Relaxed structures from a DFT study of gaseous PhPO3H2; name: phenylphosphonic acid

They can include metastable forms and fragments. An ion may have rearranged or come apart. Learned potentials proposed many of the starting structures.

The neutral form of the molecule with SMILES OP(O)(=O)c1ccccc1 (6 C, 7 H, 3 O and 1 P atoms, singlet), relaxed in ωB97X-D3(BJ):
17
pbc="F F F"
O 2.162 0.065 -1.762
P 1.959 -0.356 -0.238
O 2.676 0.868 0.519
O 2.469 -1.667 0.174
C 0.2 -0.125 -0.028
C -0.407 1.112 -0.288
C -1.78 1.26 -0.109
C -2.548 0.178 0.332
C -1.945 -1.053 0.593
C -0.569 -1.208 0.413
H 3.072 -0.067 -2.062
H 3.02 0.579 1.375
H 0.2 1.955 -0.63
H -2.257 2.223 -0.312
H -3.627 0.297 0.473
H -2.548 -1.898 0.938
H -0.076 -2.163 0.612

The cation of the molecule with SMILES OP(O)(=O)c1ccccc1 (6 C, 7 H, 3 O and 1 P atoms, charge +1, doublet), relaxed in ωB97X-D3(BJ):
17
pbc="F F F"
O 2.647 0.81 -0.697
P 2.031 -0.2 0.361
O 2.063 0.612 1.714
O 2.526 -1.569 0.313
C 0.241 -0.116 0.052
C -0.455 -1.284 -0.152
C -1.879 -1.242 -0.395
C -2.586 -0.016 -0.431
C -1.892 1.153 -0.228
C -0.47 1.112 0.015
H 3.199 0.377 -1.366
H 2.913 0.63 2.18
H 0.07 -2.244 -0.125
H -2.415 -2.184 -0.551
H -3.663 -0.011 -0.617
H -2.398 2.122 -0.246
H 0.068 2.053 0.173

The anion of the molecule with SMILES OP(O)(=O)c1ccccc1 (6 C, 7 H, 3 O and 1 P atoms, charge -1, doublet), relaxed in ωB97X-D3(BJ):
17
pbc="F F F"
O -2.708 -0.09 1.354
P -2.08 -0.004 -0.155
O -2.493 -1.538 -0.532
O -2.762 1.022 -0.976
C -0.362 0.084 -0.083
C 0.419 -0.833 0.735
C 1.797 -0.763 0.755
C 2.51 0.2 -0.011
C 1.749 1.116 -0.809
C 0.375 1.068 -0.847
H -2.612 0.782 1.754
H -1.775 -1.895 -1.069
H -0.099 -1.578 1.349
H 2.354 -1.468 1.385
H 3.603 0.245 0.016
H 2.272 1.876 -1.403
H -0.19 1.775 -1.463

The neutral form of the molecule with SMILES [O]P(=O)(O)c1ccccc1 (6 C, 6 H, 3 O and 1 P atoms, doublet), relaxed in ωB97X-D3(BJ):
16
pbc="F F F"
O 2.845 1.183 -0.461
P 2.141 0.046 0.247
O 2.637 0.279 1.667
O 2.528 -1.401 -0.284
C 0.375 0.059 0.046
C -0.381 -1.121 0.029
C -1.769 -1.051 -0.087
C -2.4 0.191 -0.188
C -1.647 1.369 -0.174
C -0.26 1.306 -0.056
H 3.466 -1.6 -0.148
H 0.118 -2.09 0.101
H -2.361 -1.97 -0.102
H -3.489 0.243 -0.281
H -2.144 2.339 -0.257
H 0.34 2.219 -0.051

The cation of the molecule with SMILES [O]P(=O)(O)c1ccccc1 (6 C, 6 H, 3 O and 1 P atoms, charge +1, singlet), relaxed in ωB97X-D3(BJ):
16
pbc="F F F"
O 2.219 1.977 -1.129
P 1.912 0.587 -0.46
O 2.659 1.706 0.355
O 2.737 -0.624 -0.928
C 0.31 0.11 -0.071
C -0.096 -1.236 -0.201
C -1.405 -1.565 0.126
C -2.285 -0.572 0.573
C -1.876 0.762 0.7
C -0.573 1.118 0.379
H 3.671 -0.498 -1.177
H 0.601 -2.001 -0.551
H -1.744 -2.599 0.034
H -3.314 -0.843 0.828
H -2.577 1.522 1.05
H -0.239 2.155 0.473

The anion of the molecule with SMILES [O]P(=O)(O)c1ccccc1 (6 C, 6 H, 3 O and 1 P atoms, charge -1, singlet), relaxed in ωB97X-D3(BJ):
16
pbc="F F F"
O 2.506 1.764 0.64
P 2.229 0.322 0.416
O 2.687 -0.785 1.309
O 2.76 -0.061 -1.106
C 0.413 0.138 0.189
C -0.236 -1.054 0.533
C -1.615 -1.2 0.348
C -2.366 -0.147 -0.184
C -1.728 1.053 -0.521
C -0.351 1.192 -0.33
H 3.044 -0.982 -1.056
H 0.365 -1.861 0.962
H -2.109 -2.138 0.626
H -3.446 -0.257 -0.329
H -2.312 1.886 -0.928
H 0.159 2.13 -0.571

The neutral form of the molecule with SMILES O=[P](O)c1ccccc1 (6 C, 6 H, 2 O and 1 P atoms, doublet), relaxed in ωB97X-D3(BJ):
15
pbc="F F F"
O 3.072 -0.977 -0.639
P 2.357 0.167 -0.028
O 2.482 1.59 -0.794
C 0.567 -0.014 0.077
C 0.039 -1.311 0.06
C -1.338 -1.496 0.186
C -2.18 -0.391 0.336
C -1.65 0.902 0.361
C -0.275 1.095 0.236
H 3.396 1.775 -1.052
H 0.712 -2.163 -0.066
H -1.756 -2.506 0.164
H -3.26 -0.539 0.434
H -2.312 1.764 0.476
H 0.146 2.104 0.249

The cation of the molecule with SMILES O=[P](O)c1ccccc1 (6 C, 6 H, 2 O and 1 P atoms, charge +1, singlet), relaxed in ωB97X-D3(BJ):
15
pbc="F F F"
O 3.126 0.024 -1.162
P 2.03 0.749 -0.575
O 2.104 2.253 -0.237
C 0.494 0.123 -0.153
C 0.277 -1.253 -0.408
C -0.956 -1.799 -0.083
C -1.947 -0.988 0.486
C -1.726 0.375 0.737
C -0.504 0.948 0.421
H 2.935 2.726 -0.434
H 1.067 -1.866 -0.853
H -1.15 -2.857 -0.27
H -2.916 -1.427 0.74
H -2.516 0.986 1.18
H -0.317 2.007 0.61

The anion of the molecule with SMILES O=[P](O)c1ccccc1 (6 C, 6 H, 2 O and 1 P atoms, charge -1, singlet), relaxed in ωB97X-D3(BJ):
15
pbc="F F F"
O 2.557 -1.678 -1.051
P 2.315 -0.173 -1.116
O 3.07 0.494 0.257
C 0.555 -0.001 -0.443
C -0.01 1.256 -0.186
C -1.325 1.38 0.271
C -2.107 0.234 0.47
C -1.558 -1.026 0.209
C -0.238 -1.137 -0.245
H 2.968 -0.159 0.967
H 0.603 2.152 -0.343
H -1.747 2.371 0.475
H -3.139 0.326 0.824
H -2.165 -1.926 0.362
H 0.219 -2.112 -0.452
